Relaxed point defects in CdGa4Sb4Se (R3m)

Each is one defect in a periodic cell, named by the atoms that it adds and removes. Nearby atoms may have rearranged, and its site needn't be the most stable one. Unless it was free, the lattice is the bulk crystal's, which may come from another functional.

One interstitial Se atom (Cd7Ga28Sb28Se8, charge -1, atomic moments summing to 0.6 μB), loosely relaxed in r2SCAN+rVV10:
71
Lattice="-8.6234 -7.4681 0 2.1559 -11.2021 0 0 -2.4894 17.6692" pbc="T T T"
Cd -4.273 -15.202 0.017
Cd -2.073 -11.074 0.006
Cd -4.496 -7.633 0.046
Cd -2.408 -3.674 0.012
Cd -6.364 -12.031 0.068
Se -6.296 -9.417 0.851
Se -0.028 -12.448 1.031
Se -0.262 -4.836 1.019
Se -6.611 -14.824 1.12
Se -3.95 -12.587 1.059
Se -2.229 -8.672 1.085
Se -4.308 -5.14 1.118
Se -5.434 -17.739 1.671
Ga -6.707 -8.42 3.114
Ga -6.42 -16.17 3.307
Ga -4.313 -12.338 3.444
Ga 0.008 -4.929 3.437
Ga -0.011 -12.423 3.471
Ga -2.208 -8.684 3.536
Ga -4.34 -4.951 3.565
Sb -6.44 -13.664 4.333
Sb 0.019 -9.908 4.263
Sb -4.478 -9.799 4.255
Sb 0.032 -2.422 4.287
Sb -2.178 -13.627 4.355
Sb -2.134 -6.173 4.357
Sb -4.291 -17.306 4.625
Ga -4.315 -9.902 6.905
Ga 0.039 -9.909 6.919
Ga 0.047 -2.418 6.942
Ga -6.442 -13.616 6.968
Ga -2.108 -13.649 6.992
Ga -2.123 -6.181 6.994
Ga -4.224 -17.357 7.205
Sb -2.131 -11.152 7.818
Sb 0.049 -7.446 7.847
Sb -6.439 -18.631 7.88
Sb -4.276 -14.837 7.929
Sb -6.435 -11.151 7.873
Sb -4.232 -7.469 7.931
Sb -2.092 -3.697 7.858
Ga -6.482 -18.696 10.51
Ga -6.466 -11.212 10.516
Ga -2.169 -11.204 10.484
Ga 0.016 -7.501 10.488
Ga -2.128 -3.751 10.51
Ga -4.303 -14.913 10.558
Ga -4.287 -7.492 10.556
Sb -6.443 -16.221 11.374
Sb -2.135 -16.196 11.385
Sb -0.006 -12.474 11.376
Sb -4.308 -12.447 11.44
Sb -6.46 -8.737 11.384
Sb -2.128 -8.742 11.404
Sb 0.029 -5.04 11.386
Ga -6.471 -16.244 14.012
Ga -2.171 -16.237 14.032
Ga -0.046 -12.504 14.022
Ga -6.476 -8.767 14.024
Ga -2.177 -8.771 14.044
Ga 0.005 -5.079 14.039
Ga -4.347 -12.499 14.102
Sb -0.013 -2.578 14.836
Sb -4.308 -17.508 14.919
Sb -2.163 -13.758 14.925
Sb -4.327 -10.01 14.946
Sb -0.011 -10.025 14.878
Sb -2.171 -6.291 14.924
Sb -6.468 -13.821 14.991
Cd -8.484 -10.635 17.494
Cd -0.294 -9.837 17.599

One interstitial Sb atom (Cd7Ga28Sb29Se7, charge +1), relaxed in r2SCAN+rVV10:
71
Lattice="-8.6234 -7.4681 0 2.1559 -11.2021 0 0 -2.4894 17.6692" pbc="T T T"
Cd -4.301 -14.956 0.02
Cd -8.606 -7.477 0.045
Cd -2.13 -3.752 0.073
Cd -6.481 -11.198 0.291
Se -6.455 -16.184 1.021
Se -4.273 -12.461 1.015
Se 0.005 -12.448 1.01
Se -2.152 -8.716 1.007
Se -4.302 -4.989 1.036
Se -6.43 -8.658 1.107
Se -0.031 -5.054 1.124
Ga -2.165 -8.707 3.449
Ga -6.477 -16.154 3.462
Ga -4.319 -12.433 3.465
Ga -0.006 -12.43 3.456
Ga -6.476 -8.667 3.538
Ga -4.319 -4.966 3.476
Ga -0.041 -4.984 3.549
Sb -4.313 -17.393 4.346
Sb -6.462 -13.684 4.317
Sb -2.149 -13.687 4.308
Sb -4.308 -9.957 4.311
Sb 0.008 -9.953 4.293
Sb -2.181 -6.25 4.342
Sb -0.004 -2.486 4.321
Ga 0.026 -9.953 6.939
Ga -4.296 -17.416 6.985
Ga -6.442 -13.688 6.954
Ga -2.138 -13.686 6.958
Ga -4.298 -9.956 6.952
Ga -2.156 -6.244 6.974
Ga 0.009 -2.49 6.958
Sb -6.441 -18.688 7.827
Sb -4.283 -14.937 7.829
Sb -6.445 -11.212 7.81
Sb -2.122 -11.198 7.802
Sb -4.294 -7.494 7.847
Sb 0.037 -7.477 7.802
Sb -2.132 -3.762 7.807
Ga -6.435 -11.2 10.449
Ga -2.12 -11.198 10.44
Ga 0.035 -7.491 10.434
Ga -2.135 -3.782 10.441
Ga -6.44 -18.702 10.469
Ga -4.269 -14.952 10.463
Ga -4.285 -7.499 10.487
Sb -6.424 -16.21 11.299
Sb -2.125 -16.221 11.333
Sb -4.267 -12.459 11.283
Sb 0.021 -12.507 11.281
Sb -2.088 -8.725 11.337
Sb 0.057 -5.018 11.317
Sb -6.431 -8.745 11.354
Ga -6.433 -16.413 13.899
Ga -0.112 -12.632 13.894
Ga -4.159 -12.281 13.875
Ga -0.164 -4.917 13.935
Ga -2.222 -16.218 13.96
Ga -6.367 -8.731 13.99
Ga -1.938 -8.618 13.969
Sb 0.031 -10.223 14.832
Sb -4.072 -9.812 14.845
Sb -4.284 -17.496 14.921
Sb -2.251 -13.773 14.881
Sb 0.025 -2.421 14.922
Sb -2.224 -6.186 14.958
Sb -6.329 -12.152 15.332
Sb -7.587 -14.631 15.388
Cd -2.137 -13.669 17.649
Cd 0.004 -10.005 17.619
Cd -4.28 -9.937 17.627

One interstitial Sb atom (Cd7Ga28Sb29Se7, charge -1), relaxed in r2SCAN+rVV10:
71
Lattice="-8.6234 -7.4681 0 2.1559 -11.2021 0 0 -2.4894 17.6692" pbc="T T T"
Cd -6.393 -11.602 0.036
Se -6.093 -14.405 0.807
Se 0.049 -12.447 1.048
Se -3.908 -12.097 1.045
Sb 1.409 -9.217 1.111
Se -6.438 -9.011 1.062
Se -2.367 -8.522 1.1
Se -4.357 -5.05 1.058
Se -0.206 -4.788 1.054
Ga -4.293 -12.448 3.417
Ga -0.034 -12.467 3.489
Ga -6.488 -8.753 3.481
Ga -2.214 -8.726 3.524
Ga -4.36 -4.999 3.497
Ga -0.05 -4.991 3.466
Ga -6.602 -16.333 3.585
Sb -6.47 -13.763 4.185
Sb -2.174 -13.731 4.337
Sb -6.498 -6.274 4.332
Sb -0.015 -2.519 4.343
Sb -4.34 -10.005 4.378
Sb -2.183 -6.246 4.356
Sb -0.118 -10.045 4.502
Ga -6.491 -13.718 6.85
Ga -4.321 -17.462 6.974
Ga -2.182 -13.738 6.986
Ga -4.348 -9.994 7.014
Ga -2.171 -6.252 6.994
Ga -0.003 -2.511 6.979
Ga -0.098 -10.035 7.109
Sb -4.346 -14.974 7.825
Sb 0.007 -7.512 7.834
Sb -2.147 -3.765 7.84
Sb -6.473 -18.71 7.861
Sb -6.484 -11.273 7.854
Sb -2.225 -11.289 7.942
Sb -4.317 -7.509 7.863
Ga -6.457 -18.693 10.497
Ga -4.328 -14.954 10.475
Ga -6.465 -11.246 10.501
Ga -4.306 -7.482 10.497
Ga 0.015 -7.509 10.472
Ga -2.12 -3.74 10.475
Ga -2.185 -11.253 10.572
Sb -2.122 -16.179 11.301
Sb -6.446 -8.755 11.346
Sb -6.448 -16.225 11.384
Sb -4.323 -12.506 11.431
Sb 0.029 -12.477 11.382
Sb -2.145 -8.744 11.358
Sb 0.016 -5.043 11.359
Ga -2.097 -16.176 13.928
Ga -6.427 -16.199 14.042
Ga 0.033 -12.456 14.028
Ga -6.424 -8.752 13.984
Ga -2.131 -8.728 14.003
Ga 0.034 -5.037 13.999
Ga -4.297 -12.491 14.08
Sb -4.204 -17.452 14.802
Sb 0.056 -2.559 14.83
Sb -2.092 -13.721 14.91
Sb -4.276 -9.993 14.898
Sb 0.027 -9.971 14.896
Sb -2.135 -6.247 14.89
Sb -6.441 -13.745 14.954
Cd -3.752 -17.035 17.476
Cd -1.806 -13.348 17.648
Cd -8.365 -10.184 17.56
Cd -0.306 -9.704 17.628
Cd -4.542 -10.011 17.653
Cd -2.342 -6.155 17.652

One interstitial Sb atom (Cd7Ga28Sb29Se7, charge -3), relaxed in r2SCAN+rVV10:
71
Lattice="-8.6234 -7.4681 0 2.1559 -11.2021 0 0 -2.4894 17.6692" pbc="T T T"
Cd -6.468 -18.605 -0.001
Cd -0.004 -7.482 0.049
Cd -4.235 -7.421 0.029
Cd -2.182 -11.173 0.063
Se -4.366 -4.852 0.834
Se 0.089 -4.918 0.892
Se -4.389 -12.402 1.046
Se 0.023 -12.392 0.969
Se -6.428 -8.602 0.979
Se -6.449 -16.147 1.053
Se -2.128 -8.7 1.098
Ga -2.368 -15.495 3.211
Ga 0.169 -4.651 3.321
Ga 0.131 -12.917 3.415
Ga -6.155 -8.324 3.408
Ga -6.477 -16.323 3.519
Ga -4.856 -12.483 3.51
Ga -2 -9.085 3.561
Sb -4.393 -10.023 4.24
Sb -2.178 -4.397 4.246
Sb -4.103 -17.126 4.332
Sb -2.478 -13.105 4.282
Sb 0.153 -10.329 4.276
Sb -8.127 -9.697 4.297
Sb -6.854 -13.87 4.374
Sb -2.953 -7.055 4.828
Ga -2.217 -13.682 6.84
Ga 0.039 -10.009 6.898
Ga -4.314 -9.94 6.909
Ga 0.102 -2.461 6.896
Ga -4.247 -17.411 6.991
Ga -6.491 -13.697 6.995
Ga -2.101 -6.368 7.148
Sb -2.127 -3.745 7.616
Sb -6.408 -18.678 7.843
Sb -2.134 -11.212 7.801
Sb -4.306 -14.93 7.858
Sb -6.433 -11.221 7.868
Sb 0.076 -7.57 7.927
Sb -4.326 -7.523 8.01
Ga -2.158 -3.698 10.305
Ga -2.145 -11.17 10.445
Ga -6.465 -18.664 10.498
Ga -4.317 -14.929 10.503
Ga -6.46 -11.222 10.506
Ga 0.01 -7.484 10.546
Ga -4.385 -7.493 10.621
Sb -2.118 -16.161 11.343
Sb -0.025 -4.967 11.327
Sb -6.45 -16.19 11.414
Sb 0.001 -12.456 11.351
Sb -4.27 -12.439 11.366
Sb -2.158 -8.719 11.4
Sb -6.507 -8.758 11.459
Ga -6.458 -16.178 14.038
Ga -2.129 -16.147 13.989
Ga -4.272 -12.435 13.999
Ga -0.008 -12.429 14.009
Ga -2.136 -8.706 14.033
Ga -0.01 -4.957 13.969
Ga -6.473 -8.733 14.081
Sb -6.447 -13.661 14.84
Sb -4.279 -17.418 14.864
Sb -2.136 -13.695 14.945
Sb -4.27 -9.967 14.929
Sb 0.024 -9.959 14.941
Sb -2.131 -6.221 14.886
Sb -0.012 -2.497 14.915
Cd -4.395 -17.315 17.606
Cd -6.409 -13.585 17.592
Cd -2.116 -6.147 17.656

One interstitial Sb atom (Cd7Ga28Sb29Se7, charge +2, atomic moments summing to 0.5 μB), loosely relaxed in r2SCAN+rVV10:
71
Lattice="-8.6234 -7.4681 0 2.1559 -11.2021 0 0 -2.4894 17.6692" pbc="T T T"
Cd -4.312 -7.489 0.021
Cd -4.333 -14.967 0.079
Cd -6.445 -11.208 0.065
Cd -2.164 -11.238 0.052
Cd -0.004 -7.474 0.089
Cd -2.167 -3.732 0.137
Cd -0.017 -0.042 0.085
Se -6.489 -16.218 1.034
Se -4.304 -12.483 1.031
Se -0.016 -12.451 1.04
Se -6.46 -8.722 1.019
Se -2.161 -8.74 1.001
Se -4.325 -5.008 1.021
Se 0.013 -4.971 1.02
Ga -2.174 -8.721 3.446
Ga -6.491 -16.19 3.476
Ga -4.319 -12.453 3.472
Ga -0.021 -12.445 3.487
Ga -6.477 -8.71 3.466
Ga -4.334 -4.983 3.47
Ga -0.013 -4.969 3.466
Sb -6.473 -13.704 4.285
Sb -2.162 -13.71 4.309
Sb -4.313 -9.973 4.291
Sb -0.015 -9.97 4.308
Sb -6.477 -6.238 4.31
Sb -2.158 -6.24 4.278
Sb -0.001 -2.494 4.299
Ga -6.476 -13.694 6.923
Ga -4.309 -9.966 6.934
Ga -0.009 -9.968 6.945
Ga -2.163 -6.236 6.921
Ga -0.004 -2.484 6.937
Ga -4.324 -17.434 6.956
Ga -2.168 -13.697 6.95
Sb -6.471 -18.689 7.818
Sb -4.317 -14.951 7.799
Sb -6.463 -11.217 7.773
Sb -2.145 -11.223 7.811
Sb -4.305 -7.488 7.79
Sb 0.006 -7.485 7.781
Sb -2.15 -3.756 7.777
Ga -4.341 -14.959 10.431
Ga -6.435 -11.219 10.4
Ga -2.164 -11.224 10.443
Ga -4.306 -7.523 10.417
Ga 0.007 -7.526 10.408
Ga -2.144 -3.783 10.422
Ga -6.451 -18.696 10.454
Sb -2.207 -16.254 11.335
Sb -6.466 -16.222 11.326
Sb -4.299 -12.479 11.297
Sb -6.447 -8.759 11.289
Sb -2.14 -8.741 11.302
Sb 0.091 -5.062 11.317
Sb 0.014 -12.441 11.374
Sb -2.121 -3.807 13.468
Ga -6.475 -16.177 13.948
Ga -4.284 -12.35 13.905
Ga -6.42 -8.79 13.906
Ga -2.203 -8.683 13.922
Ga -2.483 -16.313 14.064
Ga 0.01 -12.185 14.106
Ga 0.249 -5.19 14.072
Sb -2.217 -13.675 14.934
Sb -4.284 -9.934 14.917
Sb -4.531 -17.596 14.983
Sb -6.2 -13.766 14.968
Sb -0.02 -9.757 14.991
Sb -2.227 -6.271 15.01
Sb 0.071 -2.511 14.965

One interstitial Ga atom (Cd7Ga29Sb28Se7, charge +3), loosely relaxed in r2SCAN+rVV10:
71
Lattice="-8.6234 -7.4681 0 2.1559 -11.2021 0 0 -2.4894 17.6692" pbc="T T T"
Cd -4.307 -14.944 0.134
Cd -6.458 -11.197 0.13
Cd -2.158 -11.205 0.111
Cd 2.144 -11.209 0.124
Cd -4.32 -7.464 0.07
Cd -0.023 -7.468 0.136
Cd -2.157 -3.71 0.09
Se -6.481 -16.186 1.041
Se -0.008 -12.444 1.044
Se -6.464 -8.709 1.045
Se -2.178 -8.716 1.044
Se -4.297 -4.983 1.033
Se -0.004 -4.965 1.038
Se -4.303 -12.459 1.062
Ga -6.49 -16.171 3.49
Ga -4.315 -12.439 3.511
Ga -0.018 -12.434 3.506
Ga -6.483 -8.698 3.499
Ga -2.182 -8.695 3.498
Ga -4.319 -4.968 3.485
Ga -0.016 -4.954 3.49
Sb -6.474 -13.691 4.308
Sb -2.153 -13.703 4.336
Sb -4.32 -9.958 4.328
Sb -0.013 -9.953 4.318
Sb -6.473 -6.218 4.31
Sb -2.156 -6.216 4.322
Sb -0.009 -2.483 4.33
Ga -6.474 -13.687 6.949
Ga -4.331 -17.419 6.954
Ga -2.155 -13.702 6.981
Ga -4.321 -9.949 6.973
Ga -0.017 -9.943 6.96
Ga -2.16 -6.213 6.966
Ga -0.019 -2.482 6.976
Sb -6.48 -18.671 7.81
Sb -4.313 -14.945 7.817
Sb -6.474 -11.209 7.802
Sb -2.153 -11.215 7.805
Sb -4.313 -7.461 7.801
Sb 0.006 -7.466 7.818
Sb -2.15 -3.749 7.867
Ga -6.467 -18.631 10.439
Ga -4.324 -14.933 10.45
Ga -6.464 -11.194 10.429
Ga -2.164 -11.198 10.428
Ga -4.315 -7.455 10.428
Ga 0.014 -7.456 10.448
Ga -2.142 -3.73 10.516
Sb -6.456 -16.177 11.345
Sb -2.159 -16.188 11.339
Sb -4.306 -12.446 11.29
Sb 0.015 -12.428 11.316
Sb -6.462 -8.707 11.27
Sb -2.143 -8.718 11.271
Sb 0.041 -4.991 11.359
Ga -4.419 -12.353 13.89
Ga -0.041 -12.282 13.95
Ga -2.203 -8.854 13.864
Ga -6.377 -8.663 13.87
Ga -6.46 -16.213 13.962
Ga -2.409 -16.225 13.967
Ga 0.243 -5.078 13.997
Ga 0.014 -14.938 14.388
Sb -4.335 -9.953 14.949
Sb -2.128 -6.318 14.942
Sb -4.41 -17.518 15.016
Sb -6.321 -13.8 15.016
Sb -2.307 -13.672 14.966
Sb -8.459 -9.976 14.98
Sb -0.008 -9.866 15.012

Cd in place of one Se atom (Cd8Ga28Sb28Se6, charge -2), relaxed in r2SCAN+rVV10:
70
Lattice="-8.6234 -7.4681 0 2.1559 -11.2021 0 0 -2.4894 17.6692" pbc="T T T"
Cd -4.387 -7.443 0.04
Cd -6.37 -11.432 0.072
Cd -2.219 -11.407 0.083
Cd -1.99 -3.432 0.066
Cd -6.895 -16.027 1.021
Se -4.318 -12.881 0.996
Se 0.24 -12.119 0.982
Se -6.433 -8.902 1.04
Se -2.398 -8.879 1.049
Se -0.046 -4.996 1.012
Se -4.039 -4.949 1.047
Ga -6.345 -16.101 3.444
Ga -4.311 -12.484 3.405
Ga 0.067 -12.336 3.417
Ga 0.062 -4.977 3.449
Ga -6.425 -8.694 3.472
Ga -2.124 -8.729 3.473
Ga -4.237 -4.962 3.479
Sb -2.082 -13.654 4.266
Sb -4.275 -9.997 4.309
Sb -6.392 -6.209 4.347
Sb -2.084 -6.234 4.32
Sb 0.032 -2.481 4.301
Sb -6.419 -13.676 4.42
Sb 0.097 -9.886 4.358
Ga -2.141 -13.677 6.926
Ga -4.279 -17.421 6.969
Ga -6.457 -13.614 7.032
Ga -4.31 -9.966 6.959
Ga -0.042 -9.949 6.976
Ga -2.116 -6.219 6.963
Ga 0.002 -2.458 6.953
Sb -6.467 -18.649 7.837
Sb -4.289 -14.927 7.844
Sb -4.272 -7.472 7.821
Sb -2.136 -3.732 7.833
Sb -6.464 -11.152 7.905
Sb -2.164 -11.222 7.88
Sb 0.037 -7.471 7.866
Ga -4.335 -7.439 10.445
Ga -6.5 -18.661 10.489
Ga -4.322 -14.927 10.501
Ga -6.484 -11.178 10.541
Ga -2.201 -11.197 10.524
Ga -0.011 -7.472 10.502
Ga -2.17 -3.724 10.487
Sb -6.468 -8.689 11.348
Sb -2.199 -8.692 11.336
Sb -6.468 -16.188 11.397
Sb -2.154 -16.18 11.377
Sb -4.334 -12.459 11.425
Sb -0.024 -12.454 11.38
Sb -0.008 -4.996 11.372
Ga -2.203 -16.157 14.038
Ga -0.063 -12.409 14.042
Ga -2.26 -8.653 13.975
Ga -6.542 -8.642 13.978
Ga -0.05 -4.985 14.017
Ga -6.512 -16.17 14.061
Ga -4.36 -12.427 14.088
Sb -0.12 -9.903 14.824
Sb -0.036 -2.5 14.83
Sb -4.384 -9.919 14.912
Sb -4.333 -17.404 14.963
Sb -6.508 -13.693 14.955
Sb -2.19 -13.691 14.957
Sb -2.192 -6.201 14.951
Cd -8.076 -9.616 17.511
Cd -4.328 -18.35 17.638
Cd -0.37 -10.009 17.568

Cd in place of one Sb atom (Cd8Ga28Sb27Se7, charge -1, atomic moments summing to 1.1 μB), relaxed in r2SCAN+rVV10:
70
Lattice="-8.6234 -7.4681 0 2.1559 -11.2021 0 0 -2.4894 17.6692" pbc="T T T"
Cd -4.303 -7.488 0.015
Cd 0.025 -7.45 0.003
Cd -2.133 -3.769 0.01
Se -6.443 -16.234 0.927
Se -4.235 -12.436 0.9
Se 0.027 -12.467 1.015
Se -6.448 -8.753 1.019
Se -2.128 -8.712 1.022
Se -4.3 -4.995 1.026
Se 0.018 -4.992 1.077
Ga -4.381 -12.59 3.343
Ga -6.401 -16.084 3.372
Ga 0.036 -12.399 3.464
Ga -6.42 -8.748 3.473
Ga -2.166 -8.727 3.478
Ga -4.313 -4.961 3.484
Ga 0.03 -5.009 3.571
Cd -6.449 -13.702 4.346
Sb -2.125 -13.656 4.266
Sb -4.292 -10.065 4.269
Sb 0.059 -9.898 4.277
Sb -6.473 -6.242 4.275
Sb -2.177 -6.237 4.319
Sb 0.02 -2.474 4.313
Ga -4.34 -17.388 6.926
Ga -2.198 -13.671 6.915
Ga -6.605 -13.639 6.908
Ga -4.351 -9.967 6.92
Ga -0.024 -9.923 6.929
Ga -2.195 -6.223 6.964
Ga -0.017 -2.46 6.958
Sb -6.482 -18.649 7.818
Sb -4.377 -14.897 7.781
Sb -2.165 -11.194 7.809
Sb -4.349 -7.48 7.81
Sb -2.181 -3.724 7.805
Sb -6.491 -11.194 7.859
Sb -0.045 -7.473 7.879
Ga -4.323 -14.922 10.443
Ga -6.471 -18.646 10.464
Ga -6.478 -11.18 10.497
Ga -2.164 -11.189 10.461
Ga -4.328 -7.462 10.461
Ga -0.036 -7.472 10.51
Ga -2.164 -3.717 10.451
Sb -6.464 -16.174 11.35
Sb -2.15 -16.181 11.333
Sb -4.307 -12.451 11.347
Sb 0.011 -12.439 11.334
Sb -0.007 -4.982 11.347
Sb -6.469 -8.704 11.366
Sb -2.178 -8.724 11.38
Ga -6.471 -16.167 13.999
Ga -2.156 -16.173 13.992
Ga -4.315 -12.439 14.004
Ga 0.007 -12.424 13.984
Ga -6.466 -8.701 14.011
Ga -2.173 -8.715 14.028
Ga -0.006 -4.975 13.991
Sb -4.3 -17.426 14.876
Sb -6.464 -13.694 14.887
Sb -2.129 -13.69 14.859
Sb -4.312 -9.972 14.912
Sb 0.01 -9.956 14.895
Sb -2.146 -6.231 14.899
Sb 0.008 -2.499 14.871
Cd -4.291 -17.436 17.642
Cd -2.08 -13.663 17.624
Cd -8.595 -10.02 17.635
Cd -6.468 -13.735 17.662

Cd in place of one Ga atom (Cd8Ga27Sb28Se7, charge -1), relaxed in r2SCAN+rVV10:
70
Lattice="-8.6234 -7.4681 0 2.1559 -11.2021 0 0 -2.4894 17.6692" pbc="T T T"
Cd -6.464 -11.212 0.021
Cd -2.149 -11.196 0.015
Cd -4.313 -7.473 0.019
Cd -2.156 -3.738 0.018
Se -6.459 -16.189 0.784
Se -0.005 -12.455 1.039
Se -4.297 -12.444 1.041
Se -6.465 -8.725 1.038
Se -2.154 -8.71 1.042
Se -4.306 -4.987 1.038
Se 0.003 -4.977 1.04
Cd -6.477 -16.172 3.397
Ga -4.315 -12.418 3.492
Ga -0.082 -12.439 3.49
Ga -6.47 -8.717 3.491
Ga -2.175 -8.695 3.496
Ga -4.29 -5.024 3.49
Ga 0.031 -4.912 3.494
Sb -2.186 -13.746 4.32
Sb -6.455 -13.606 4.345
Sb -4.308 -9.952 4.326
Sb -0.078 -10.001 4.342
Sb -6.402 -6.274 4.343
Sb -2.094 -6.21 4.32
Sb -0.034 -2.441 4.314
Ga -4.295 -17.438 6.969
Ga -2.168 -13.693 6.971
Ga -6.467 -13.648 6.968
Ga -0.038 -9.972 6.967
Ga -4.313 -9.948 6.977
Ga -2.151 -6.219 6.969
Ga -0.005 -2.472 6.963
Sb -6.467 -18.667 7.844
Sb -4.315 -14.949 7.843
Sb 0.018 -7.481 7.831
Sb -2.146 -3.737 7.84
Sb -6.463 -11.185 7.87
Sb -2.165 -11.224 7.875
Sb -4.292 -7.475 7.867
Ga -6.471 -18.665 10.493
Ga -4.318 -14.934 10.49
Ga -6.474 -11.187 10.512
Ga -2.169 -11.21 10.515
Ga -4.311 -7.465 10.507
Ga -0.003 -7.471 10.475
Ga -2.152 -3.729 10.488
Sb -6.461 -16.187 11.372
Sb -2.142 -16.181 11.362
Sb -4.315 -12.46 11.388
Sb 0.01 -12.457 11.376
Sb -6.46 -8.713 11.387
Sb -2.148 -8.723 11.368
Sb 0.009 -4.998 11.362
Ga -6.47 -16.178 14.024
Ga -2.144 -16.168 14.008
Ga -4.321 -12.445 14.039
Ga -0.001 -12.436 14.029
Ga -6.473 -8.703 14.036
Ga -2.17 -8.704 14.014
Ga 0 -4.989 14.009
Sb -4.284 -17.418 14.886
Sb -6.462 -13.707 14.918
Sb -2.144 -13.698 14.911
Sb -4.306 -9.966 14.914
Sb -0.007 -9.952 14.889
Sb -2.145 -6.233 14.911
Sb 0.007 -2.519 14.884
Cd -0.001 -2.52 17.648
Cd -4.288 -17.41 17.65
Cd -0.016 -9.945 17.654

Ga in place of one Se atom (Cd7Ga29Sb28Se6, charge +3), relaxed in r2SCAN+rVV10:
70
Lattice="-8.6234 -7.4681 0 2.1559 -11.2021 0 0 -2.4894 17.6692" pbc="T T T"
Se -4.456 -12.581 1.095
Se -0.043 -12.518 1.051
Se -2.259 -8.849 1.07
Se -6.495 -8.684 1.054
Se -4.204 -5.06 1.065
Se 0.157 -5.109 1.088
Ga -6.491 -14.501 1.404
Ga 0.001 -12.409 3.493
Ga -6.508 -8.668 3.495
Ga -2.205 -8.649 3.506
Ga -4.294 -4.896 3.502
Ga -4.308 -12.384 3.563
Ga -0.035 -4.921 3.556
Ga -6.478 -16.065 3.736
Sb -4.282 -17.38 4.298
Sb -4.336 -9.9 4.347
Sb -0.032 -9.918 4.289
Sb -2.144 -13.642 4.362
Sb -2.168 -6.191 4.362
Sb -0.009 -2.444 4.361
Sb -6.472 -13.573 4.494
Ga -4.328 -17.398 6.993
Ga -2.162 -13.665 7.012
Ga -4.309 -9.937 6.996
Ga 0.017 -9.938 6.976
Ga -2.164 -6.192 7.014
Ga -0.018 -2.473 7.014
Ga -6.474 -13.676 7.19
Sb -2.142 -11.188 7.837
Sb -4.308 -7.46 7.838
Sb -6.459 -18.666 7.858
Sb -4.281 -14.943 7.887
Sb -6.461 -11.163 7.873
Sb -0.024 -7.482 7.87
Sb -2.161 -3.722 7.866
Ga -6.471 -18.664 10.515
Ga -4.295 -14.94 10.537
Ga -6.463 -11.196 10.515
Ga -2.152 -11.194 10.483
Ga -4.319 -7.459 10.494
Ga -0.01 -7.477 10.511
Ga -2.154 -3.731 10.509
Sb -4.293 -12.452 11.343
Sb -2.159 -8.726 11.349
Sb 0.012 -4.996 11.33
Sb -6.457 -16.186 11.363
Sb -2.126 -16.201 11.378
Sb 0.001 -12.458 11.351
Sb -6.455 -8.718 11.354
Ga -2.109 -16.194 14.018
Ga -6.458 -16.13 13.998
Ga -0.035 -12.471 13.991
Ga -4.299 -12.432 13.977
Ga -6.425 -8.734 13.985
Ga -2.166 -8.709 13.983
Ga 0.009 -4.971 13.957
Sb -4.305 -17.445 14.802
Sb 0.033 -9.98 14.801
Sb 0.012 -2.482 14.802
Sb -6.449 -13.666 14.856
Sb -2.169 -13.722 14.882
Sb -4.278 -9.975 14.887
Sb -2.098 -6.251 14.88
Cd -3.891 -17.406 17.469
Cd -0.458 -9.949 17.464
Cd -0.054 -2.935 17.468
Cd -2.168 -13.784 17.622
Cd -6.444 -13.592 17.59
Cd -4.346 -10.01 17.629
Cd -2.116 -6.271 17.631

Ga in place of one Se atom (Cd7Ga29Sb28Se6, charge -3), relaxed in r2SCAN+rVV10:
70
Lattice="-8.6234 -7.4681 0 2.1559 -11.2021 0 0 -2.4894 17.6692" pbc="T T T"
Cd -6.404 -11.32 0.032
Cd -2.062 -11.062 0.029
Cd -4.411 -7.481 0.038
Cd 0.137 -7.478 0.136
Cd -4.411 -14.918 0.159
Cd 2.111 -11.189 0.16
Ga -6.438 -16.247 0.729
Se -0.074 -12.544 1.04
Se -4.176 -12.366 1.049
Se -6.473 -8.847 1.029
Se -2.204 -8.607 1.041
Se -4.284 -5.011 1.038
Se -0.011 -4.911 1.046
Ga -6.487 -16.146 3.076
Ga -4.351 -12.425 3.477
Ga -0.051 -12.408 3.471
Ga -6.471 -8.67 3.457
Ga -2.149 -8.718 3.471
Ga -4.332 -5.004 3.469
Ga 0.032 -4.952 3.477
Sb -4.379 -17.381 4.289
Sb -6.462 -13.753 4.298
Sb -2.176 -13.707 4.318
Sb -4.317 -9.945 4.338
Sb 0.06 -9.92 4.291
Sb -2.135 -6.222 4.318
Sb -0.009 -2.464 4.304
Ga -4.307 -17.437 6.917
Ga -6.469 -13.656 6.927
Ga -0.041 -9.981 6.92
Ga 0.001 -2.465 6.944
Ga -2.178 -13.706 6.96
Ga -4.312 -9.951 6.978
Ga -2.146 -6.228 6.962
Sb -6.47 -18.666 7.841
Sb -4.326 -14.958 7.845
Sb 0.026 -7.497 7.822
Sb -2.137 -3.736 7.824
Sb -6.465 -11.194 7.865
Sb -2.163 -11.235 7.872
Sb -4.306 -7.469 7.856
Ga -6.47 -18.675 10.489
Ga -4.324 -14.939 10.495
Ga -6.473 -11.183 10.514
Ga -2.168 -11.224 10.517
Ga -4.331 -7.462 10.497
Ga 0.009 -7.491 10.465
Ga -2.136 -3.722 10.467
Sb -2.127 -16.17 11.344
Sb -2.16 -8.724 11.342
Sb 0.013 -5.017 11.346
Sb -6.456 -16.206 11.4
Sb -4.318 -12.465 11.405
Sb 0.018 -12.46 11.403
Sb -6.468 -8.712 11.426
Ga -2.155 -16.171 13.996
Ga -2.153 -8.723 13.991
Ga 0.005 -4.977 13.998
Ga -6.458 -16.223 14.062
Ga -4.319 -12.445 14.072
Ga 0.039 -12.42 14.074
Ga -6.512 -8.685 14.1
Sb -6.464 -13.728 14.919
Sb -2.123 -13.695 14.916
Sb -4.312 -9.953 14.919
Sb -2.143 -6.241 14.883
Sb -4.249 -17.4 14.973
Sb -0.026 -9.938 14.958
Sb 0.006 -2.559 14.975
Cd -2.182 -6.277 17.661
